Relaxed surfaces of NaSnZnSb (P21)

Miller indices refer to the conventional cell with roughly a = 10.9 Å, b = 6.2 Å, c = 10.9 Å, beta = 120.0°. A slab's termination, or an adsorbate's site, needn't be the most stable one. Unless it was free, the lattice is the bulk crystal's, which may come from another functional.

A (100) slab (12 Na, 12 Sb, 12 Sn and 12 Zn atoms), relaxed in r2SCAN:
48
Lattice="6.1967 0 0 0 10.7394 0 0 0 32.8647" pbc="T T F"
Sb 1.961 9.508 7.15
Zn 1.354 1.193 7.935
Na 2.945 6.499 8.274
Sb 3.003 3.228 8.416
Na 6.11 4.231 8.522
Zn 0.22 8.389 8.74
Sn 5.113 1.337 9.086
Sn 3.994 9.426 9.127
Sb 0.803 6.593 10.65
Zn 1.97 4.109 10.778
Na 2.891 1.184 11.365
Sn 6.053 2.593 11.586
Sn 3.002 8.17 11.602
Na 5.895 9.663 11.905
Zn 5.035 6.62 12.485
Sb 3.882 4.173 12.651
Sn 0.983 1.368 13.992
Sn 2.048 9.451 14.023
Na 6.11 4.387 14.774
Sb 6.076 7.724 14.84
Zn 3.04 2.874 14.895
Na 3.067 6.44 14.969
Zn 4.099 9.419 15.703
Sb 5.028 1.232 15.811
Sb 1.93 4.133 17.054
Zn 1.001 6.685 17.161
Na 6.166 9.664 17.896
Zn 6.138 2.491 17.97
Sb 2.978 8.38 18.025
Na 3.012 0.977 18.09
Sn 5.147 6.653 18.842
Sn 4.081 3.997 18.872
Sb 0.784 1.191 20.214
Zn 1.936 9.484 20.38
Na 2.796 6.441 20.96
Sn 2.955 2.772 21.279
Sn 6.101 7.934 21.263
Na 5.989 4.18 21.5
Zn 5.069 1.256 22.086
Sb 3.901 9.511 22.215
Sn 0.896 6.678 23.738
Sn 2.014 4.028 23.779
Zn 3.319 7.715 24.125
Na 3.012 1.133 24.343
Sb 6.101 2.137 24.448
Na 6.044 9.605 24.59
Zn 4.452 4.172 24.93
Sb 5.059 6.596 25.715

A (10-1) slab (12 Na, 12 Sb, 12 Sn and 12 Zn atoms), relaxed in r2SCAN:
48
Lattice="6.1967 0 0 0 11.0264 0 0 0 32.405" pbc="T T F"
Sb 0.971 4.102 7.28
Zn 0.314 6.567 7.932
Na 2.071 0.956 8.249
Sb 2.042 8.592 8.27
Na 5.171 9.576 8.452
Zn 5.404 2.765 8.67
Sn 4.042 6.683 9.047
Sn 3.076 3.943 9.174
Sb 6.074 0.936 10.519
Zn 1.184 9.451 10.665
Na 6.159 4.731 10.765
Sn 5.211 7.976 11.424
Sn 2.131 2.465 11.518
Zn 4.118 0.99 12.382
Na 3.024 5.97 12.472
Sb 3.051 9.504 12.614
Na 6.196 10.191 13.658
Sn 1.069 3.816 13.832
Sn 6.189 6.54 13.778
Sb 5.132 2.155 14.637
Zn 2.053 8.031 14.722
Na 2.956 0.204 15.493
Zn 3.118 3.778 15.581
Sb 3.98 6.382 15.618
Zn 0.019 0.9 16.824
Sb 0.881 9.323 16.787
Na 6.055 4.475 16.912
Zn 5.151 7.674 17.683
Sb 2.033 2.523 17.768
Sn 4.167 0.863 18.573
Sn 3.09 9.164 18.627
Na 3.097 5.513 18.747
Sb 6.149 6.201 19.791
Na 6.123 9.735 19.933
Zn 1.019 3.688 20.023
Sn 5.229 2.214 20.887
Sn 2.112 7.729 20.981
Na 3.061 10.974 21.639
Zn 4.282 6.253 21.74
Sb 2.975 3.742 21.886
Sn 6.174 0.735 23.231
Sn 0.944 9.022 23.358
Zn 2.306 1.914 23.735
Na 2.072 6.128 23.953
Sb 5.14 7.112 24.135
Na 5.17 3.722 24.156
Zn 3.412 9.138 24.473
Sb 4.07 0.577 25.125

A (101) slab (12 Na, 12 Sb, 12 Sn and 12 Zn atoms), relaxed in r2SCAN with the first 18 atoms held:
48
Lattice="6.1967 0 0 0 18.7624 0 0 0 24.8662" pbc="T T F"
Sn 6.12 2.219 11.079
Zn 4.132 10.177 11.119
Zn 6.164 14.638 11.106
Sn 4.107 16.369 11.092
Sb 3.924 4.068 11.158
Sb 6.095 8.279 11.235
Na 2.908 0.858 11.649
Na 3.046 7.201 11.945
Na 2.908 13.329 11.854
Na 6.145 11.562 12.921
Na 6.007 5.433 13.013
Na 6.006 17.904 13.218
Sb 2.996 10.484 13.631
Zn 1.034 8.586 13.747
Sb 0.825 14.695 13.708
Sn 1.009 2.393 13.775
Zn 3.066 4.124 13.76
Sn 3.021 16.543 13.787
Na 6.025 2.215 7.458
Na 5.955 8.19 7.691
Sn 0.793 11.287 7.793
Sb 3.064 1.064 8.055
Sb 0.891 5.091 8.104
Na 5.104 15.151 8.246
Sn 2.975 6.855 8.531
Zn 2.777 12.786 8.691
Zn 1.413 17.924 8.727
Sb 1.996 15.41 9.39
Zn 2.022 3.083 9.529
Sn 2.049 9.363 9.637
Sn 5.161 18.612 9.608
Zn 5.287 6.033 9.799
Sb 5.204 12.354 9.861
Sb 2.106 6.409 15.005
Zn 2.189 12.729 15.068
Sn 5.147 9.4 15.229
Sn 2.062 0.15 15.258
Zn 5.12 15.679 15.338
Sb 5.095 3.353 15.476
Zn 4.511 0.839 16.139
Zn 5.875 5.976 16.175
Sn 6.074 11.907 16.335
Na 2.005 3.611 16.62
Sb 3.989 13.672 16.762
Sb 6.162 17.698 16.811
Sn 3.892 7.476 17.073
Na 2.857 10.573 17.175
Na 2.927 16.548 17.408
